Relaxed structures from a DFT study of the aqueous equilibrium [Hg(NH3)(H2O)5]²⁺ ⇌ [Hg(NH3)(OH)(H2O)2]⁺ + 2 H2O + H⁺

They can include metastable forms and fragments. Learned potentials proposed many of the starting structures.

A dissolved species (11 H, 1 Hg, 1 N and 4 O atoms, charge +2, singlet), relaxed in B3LYP-D4 in a continuum of water:
17
pbc="F F F"
Hg -0.276 -0.081 0.117
N -2.352 -0.283 0.692
H -2.466 -1.02 1.394
H -2.929 -0.522 -0.121
H -2.704 0.594 1.088
O 1.842 -0.825 0.697
O 0.69 1.182 -1.653
O 0.375 1.968 1.455
O 0.061 -1.91 -1.604
H -0.197 -2.764 -1.221
H 2.25 -1.283 -0.059
H 1.559 0.814 -1.888
H 0.066 1.871 2.371
H -0.567 -1.771 -2.332
H 0.873 2.088 -1.351
H 2.431 -0.075 0.891
H 1.342 2.018 1.525

A dissolved species (9 H, 1 Hg, 1 N and 3 O atoms, charge +2, singlet), relaxed in B3LYP-D4 in a continuum of water:
14
pbc="F F F"
Hg 0.224 -0.485 0.194
N -0.999 -2.182 -0.196
H -1.868 -1.893 -0.66
H -1.243 -2.664 0.676
H -0.512 -2.846 -0.808
O 0.568 1.043 -1.689
O -0.925 1.329 1.364
O 2.092 0.497 0.891
H 1.181 0.654 -2.334
H -0.261 1.173 -2.179
H -0.648 2.187 1.001
H -1.883 1.29 1.209
H 2.082 1.447 0.673
H 2.19 0.45 1.859

A dissolved species (7 H, 1 Hg, 1 N and 2 O atoms, charge +2, singlet), relaxed in B3LYP-D4 in a continuum of water:
11
pbc="F F F"
Hg -0.323 0.517 0.007
N -0.941 -0.121 1.895
H -1.547 0.58 2.338
H -1.461 -1.004 1.82
H -0.125 -0.275 2.5
O 0.986 -1.299 -1.093
O 0.04 1.501 -1.837
H 1.846 -1.4 -0.651
H 0.541 -2.153 -0.965
H 0.128 2.47 -1.75
H 0.858 1.183 -2.265

A dissolved species (5 H, 1 Hg, 1 N and 1 O atoms, charge +2, singlet), relaxed in B3LYP-D4 in a continuum of water:
8
pbc="F F F"
Hg 0.067 0.251 0.141
N -0.128 -1.716 -0.431
H -0.234 -1.784 -1.452
H 0.702 -2.254 -0.15
H -0.957 -2.134 0.013
O 0.282 2.207 0.794
H -0.573 2.676 0.881
H 0.842 2.753 0.205

A dissolved species (13 H, 1 Hg, 1 N and 5 O atoms, charge +2, singlet), relaxed in B3LYP-D4 in a continuum of water:
20
pbc="F F F"
Hg 0.068 -0.07 -0.096
N 1.93 0.825 -0.794
H 2.24 0.388 -1.668
H 1.808 1.827 -0.965
H 2.673 0.708 -0.098
O -1.947 -0.94 0.543
O -0.753 1.737 1.544
O -1.449 0.951 -1.901
O 0.095 -2.309 -1.314
O 0.879 -1.355 1.962
H -2.312 -0.405 1.269
H -1.837 -1.834 0.91
H -0.044 1.929 2.179
H -0.874 2.568 1.057
H -1.179 1.867 -2.079
H -2.348 1.027 -1.541
H 1.001 -2.498 -1.608
H -0.411 -2.212 -2.138
H 0.61 -0.86 2.753
H 1.85 -1.343 1.985

A dissolved species with 12 outer waters (37 H, 1 Hg, 1 N and 17 O atoms, charge +2, singlet), relaxed in B3LYP-D4 in a continuum of water:
56
pbc="F F F"
Hg 0.164 -0.159 -0.409
N 1.709 1.042 -1.23
H 2.09 0.581 -2.061
H 1.313 1.952 -1.512
H 2.476 1.183 -0.552
O -1.493 -1.385 0.165
O -0.43 1.58 1.569
O -1.585 1.121 -2.081
O 1.551 -2.281 -1.44
O 1.446 -1.35 1.763
H -2.076 -0.841 0.783
H -1.162 -2.174 0.69
H 0.4 1.608 2.095
H -0.599 2.476 1.203
H -1.037 1.928 -2.208
H -2.336 1.408 -1.513
H 2.4 -2.042 -1.009
H 1.599 -1.96 -2.374
H 0.868 -2.142 1.809
H 2.252 -1.611 1.267
O -2.791 0.293 1.692
H -3.235 0.05 2.54
H -1.961 0.782 1.908
O 1.393 -1.341 -3.997
H 0.426 -1.119 -4.007
H 1.848 -0.501 -4.162
O -1.29 -0.892 -3.87
H -1.472 -0.139 -3.256
H -1.715 -0.65 -4.706
O -3.448 2.06 -0.265
H -4.387 2.242 -0.416
H -3.401 1.414 0.483
O 0.692 -4.709 -0.615
H 1.016 -3.866 -1.026
H 0.048 -5.07 -1.243
O 3.796 1.13 0.796
H 4.565 1.71 0.898
H 3.264 1.219 1.624
O 1.965 1.059 2.835
H 1.759 0.111 2.645
H 2.156 1.114 3.783
O -1.397 3.815 0.253
H -2.241 3.331 0.08
H -1.644 4.658 0.662
O -4.124 -0.433 3.972
H -3.658 -1.1 4.501
H -4.28 0.3 4.589
O -0.398 -3.41 1.469
H -0.889 -3.965 2.093
H -0.052 -4.01 0.752
O 3.704 -1.53 0.148
H 3.9 -0.584 0.354
H 4.51 -2.027 0.353
O 0.079 3.35 -1.989
H -0.413 3.698 -1.206
H 0.124 4.076 -2.627

A dissolved species with 12 outer waters (33 H, 1 Hg, 1 N and 15 O atoms, charge +2, singlet), relaxed in B3LYP-D4 in a continuum of water:
50
pbc="F F F"
Hg 0.772 -1.047 0.465
N -0.479 -2.628 -0.086
H -1.271 -2.227 -0.615
H -0.837 -3.058 0.786
H 0.023 -3.317 -0.669
O 1.292 -0.011 -1.845
O -1.364 0.493 0.776
O 2.139 0.281 1.353
H 1.791 -0.749 -2.279
H 0.462 0.113 -2.365
H -1.107 1.405 0.5
H -1.904 0.107 0.047
H 2.196 1.103 0.769
H 1.784 0.542 2.27
O 1.128 -4.298 -1.889
H 1.655 -5.007 -1.486
H 0.609 -4.74 -2.58
O 2.653 -2.155 -2.804
H 2.757 -2.23 -3.765
H 2.135 -2.95 -2.538
O -1.335 -3.223 2.625
H -1.336 -2.277 2.912
H -2.248 -3.523 2.747
O -1.225 -0.532 3.29
H -1.414 -0.109 2.419
H -1.951 -0.259 3.9
O 2.091 2.163 -0.45
H 2.87 2.703 -0.728
H 1.932 1.476 -1.144
O -2.514 -0.893 -1.308
H -3.459 -0.948 -1.513
H -2.091 -0.437 -2.077
O 1.146 0.732 3.707
H 0.256 0.294 3.64
H 0.961 1.665 3.893
O -1.072 0.465 -3.161
H -1.123 0.31 -4.117
H -1.251 1.436 -3.027
O -0.463 2.958 -0.041
H 0.509 2.796 -0.154
H -0.542 3.718 0.555
O -1.463 3.074 -2.593
H -1.152 3.113 -1.655
H -2.397 3.329 -2.562
O 4.235 3.724 -1.121
H 4.103 4.214 -1.949
H 5.052 3.221 -1.265
O -3.195 0.169 5.094
H -3.275 1.129 5.212
H -4.082 -0.116 4.825

A dissolved species (4 H, 1 Hg, 1 N and 1 O atoms, charge +1, singlet), relaxed in B3LYP-D4 in a continuum of water:
7
pbc="F F F"
Hg 0.558 0.313 -0.367
N -1.167 -0.538 0.417
H -1.683 0.139 0.992
H -1.791 -0.855 -0.336
H -0.941 -1.349 1.005
O 2.162 1.142 -1.193
H 2.862 1.147 -0.518

A dissolved species (6 H, 1 Hg, 1 N and 2 O atoms, charge +1, singlet), relaxed in B3LYP-D4 in a continuum of water:
10
pbc="F F F"
Hg 0.189 0.658 -0.688
N 0.858 -1.322 -0.673
H 1.485 -1.488 0.123
H 0.063 -1.967 -0.589
H 1.367 -1.555 -1.532
O -0.446 2.552 -0.723
O -1.353 0.133 1.487
H 0.049 3.016 -1.419
H -1.052 0.729 2.191
H -1.16 -0.756 1.824

A dissolved species (8 H, 1 Hg, 1 N and 3 O atoms, charge +1, singlet), relaxed in B3LYP-D4 in a continuum of water:
13
pbc="F F F"
Hg -0.839 0.446 0.583
N 0.799 1.656 0.064
H 1.274 2.016 0.898
H 1.481 1.116 -0.48
H 0.506 2.459 -0.503
O -0.476 -0.96 -1.754
O 0.91 -1.542 1.303
O -2.444 -0.634 1.13
H 1.046 -2.027 0.473
H -3.152 -0.01 1.358
H -1.2 -0.743 -2.363
H 0.32 -0.633 -2.201
H 1.776 -1.146 1.492

A dissolved species (6 H, 1 Hg, 1 N and 2 O atoms, charge +1, singlet), relaxed in B3LYP-D4 in a continuum of water:
10
pbc="F F F"
Hg -0.574 0.605 0.568
N -1.117 -1.105 -0.504
H -0.596 -1.922 -0.165
H -0.907 -0.99 -1.502
H -2.119 -1.307 -0.41
O -0.072 2.237 1.604
O 2.01 0.211 -0.226
H -0.89 2.619 1.963
H 2.051 0.387 -1.179
H 2.215 -0.734 -0.149

A dissolved species (6 H, 1 Hg, 1 N and 2 O atoms, charge +1, singlet), relaxed in B3LYP-D4 in a continuum of water:
10
pbc="F F F"
Hg -0.571 0.562 0.541
N -1.157 -1.187 -0.442
H -0.621 -1.993 -0.098
H -0.991 -1.106 -1.452
H -2.154 -1.383 -0.299
O -0.035 2.235 1.494
O 1.989 -0.005 -0.161
H -0.846 2.651 1.83
H 2.401 0.814 -0.478
H 1.986 -0.589 -0.936

A dissolved species (6 H, 1 Hg, 1 N and 2 O atoms, charge +1, singlet), relaxed in B3LYP-D4 in a continuum of water:
10
pbc="F F F"
Hg -0.575 0.616 0.556
N -1.121 -1.093 -0.514
H -0.653 -1.924 -0.134
H -0.849 -1.002 -1.5
H -2.134 -1.254 -0.478
O -0.071 2.251 1.588
O 2.002 0.228 -0.251
H -0.885 2.623 1.964
H 2.017 0.228 -1.222
H 2.27 -0.673 -0.009

A dissolved species with 12 outer waters (32 H, 1 Hg, 1 N and 15 O atoms, charge +1, singlet), relaxed in B3LYP-D4 in a continuum of water:
49
pbc="F F F"
Hg -0.545 0.414 1.729
N 1.507 0.68 1.947
H 1.727 0.77 2.95
H 2.028 -0.134 1.58
H 1.797 1.518 1.42
O 0.014 -0.481 -0.92
O 0.971 -3.182 1.574
O -2.549 0.254 1.666
H 0.306 -3.192 0.848
H -2.865 1.047 1.177
H -0.473 -0.005 -1.631
H 0.964 -0.263 -1.075
H 1.707 -2.631 1.227
O 1.524 0.062 4.849
H 0.954 -0.656 4.487
H 2.305 -0.39 5.203
O -0.899 -2.933 -0.482
H -0.779 -3.517 -1.246
H -0.503 -2.055 -0.745
O -3.805 0.364 -1.843
H -3.695 -0.442 -1.264
H -4.625 0.235 -2.342
O -0.14 -1.707 3.538
H 0.261 -2.304 2.848
H -0.868 -2.207 3.934
O -1.358 0.92 -2.859
H -2.299 0.704 -2.641
H -1.234 0.706 -3.795
O -3.377 -1.631 -0.08
H -3.063 -0.993 0.617
H -2.585 -2.175 -0.281
O 3.382 0.534 -3.915
H 4.327 0.363 -4.054
H 2.933 -0.123 -4.472
O -0.724 3.012 -1.11
H -1.557 2.906 -0.601
H -0.831 2.359 -1.835
O 3.017 -1.512 0.669
H 3.006 -0.905 -0.112
H 3.947 -1.616 0.917
O 1.802 2.705 -0.132
H 0.871 2.851 -0.445
H 2.26 3.548 -0.261
O -3.253 2.367 -0.029
H -3.581 1.752 -0.728
H -3.972 2.998 0.129
O 2.62 0.331 -1.267
H 2.443 1.244 -0.938
H 2.906 0.409 -2.207

A dissolved species with 12 outer waters (30 H, 1 Hg, 1 N and 14 O atoms, charge +1, singlet), relaxed in B3LYP-D4 in a continuum of water:
46
pbc="F F F"
Hg -0.624 -0.101 1.228
N -1.277 -1.556 -0.106
H -0.781 -2.441 0.099
H -1.082 -1.256 -1.075
H -2.295 -1.709 0.002
O -0.108 1.204 2.672
O 1.952 -0.482 0.311
H -0.877 1.806 2.813
H 2.209 0.454 0.161
H 1.913 -0.893 -0.593
O 0.284 -3.874 0.758
H 0.936 -3.415 1.351
H -0.085 -4.603 1.279
O -2.085 3.144 3.047
H -2.718 3.173 2.313
H -1.458 3.89 2.875
O -0.306 1.859 -0.899
H 0.633 2.095 -0.704
H -0.784 2.7 -0.948
O 1.759 3.024 2.363
H 2.431 2.927 3.055
H 1.101 2.274 2.504
O -4.142 -1.932 0.346
H -4.703 -1.375 -0.216
H -4.438 -2.836 0.159
O -0.583 -0.253 -2.625
H -0.513 0.598 -2.133
H -0.993 -0.051 -3.496
O 2.303 2.231 -0.147
H 2.245 2.625 0.762
H 3.012 2.698 -0.612
O 1.789 -1.556 -2.185
H 0.937 -1.134 -2.446
H 1.591 -2.517 -2.086
O -0.104 5.029 2.691
H 0.638 4.391 2.554
H -0.148 5.548 1.874
O 1.306 -4.253 -1.75
H 0.604 -4.619 -2.309
H 0.913 -4.205 -0.843
O 2.023 -2.386 2.225
H 2.912 -2.761 2.313
H 2.114 -1.642 1.579
O -1.727 0.31 -5.097
H -1.184 -0.012 -5.835
H -2.589 -0.116 -5.227

A dissolved species with 12 outer waters (34 H, 1 Hg, 1 N and 16 O atoms, charge +1, singlet), relaxed in B3LYP-D4 in a continuum of water:
52
pbc="F F F"
Hg 0.171 -0.789 0.629
N -0.273 -1.85 -1.109
H 0.588 -2.06 -1.633
H -0.786 -2.721 -0.892
H -0.88 -1.269 -1.705
O 2.859 -0.789 0.052
O 0.61 1.502 -0.874
O 0.415 0.079 2.446
O -3.319 0.099 0.795
H 3.308 -1.272 0.79
H 3.068 0.164 0.168
H 1.498 1.763 -0.541
H 0.737 1.171 -1.792
H -0.491 0.11 2.842
H -2.865 0.808 0.279
H -3.476 -0.611 0.138
O -3.021 4.522 -1.079
H -2.706 5.131 -0.393
H -2.76 4.942 -1.914
O 2.342 -1.636 -2.445
H 2.682 -1.351 -1.557
H 3.076 -2.078 -2.895
O -2.212 -0.046 3.279
H -2.576 0.718 3.751
H -2.643 -0.027 2.386
O -2.255 -3.919 -0.513
H -2.861 -3.223 -0.861
H -2.326 -4.651 -1.144
O 3.913 -2.179 2.151
H 3.269 -1.931 2.864
H 4.772 -1.852 2.459
O 3.052 1.951 0.336
H 2.732 2.166 1.253
H 3.749 2.589 0.125
O -1.992 0.044 -2.79
H -2.07 0.784 -2.141
H -1.092 0.143 -3.169
O 0.748 0.362 -3.404
H 1.134 0.851 -4.145
H 1.386 -0.364 -3.192
O -2.052 1.946 -0.776
H -2.35 2.877 -0.887
H -1.069 1.96 -0.703
O -3.654 -1.705 -1.377
H -3.113 -1.176 -2.007
H -4.545 -1.736 -1.756
O 1.874 2.293 2.727
H 2.429 2.141 3.507
H 1.304 1.477 2.649
O 1.987 -1.499 3.95
H 2.295 -0.962 4.694
H 1.386 -0.9 3.424
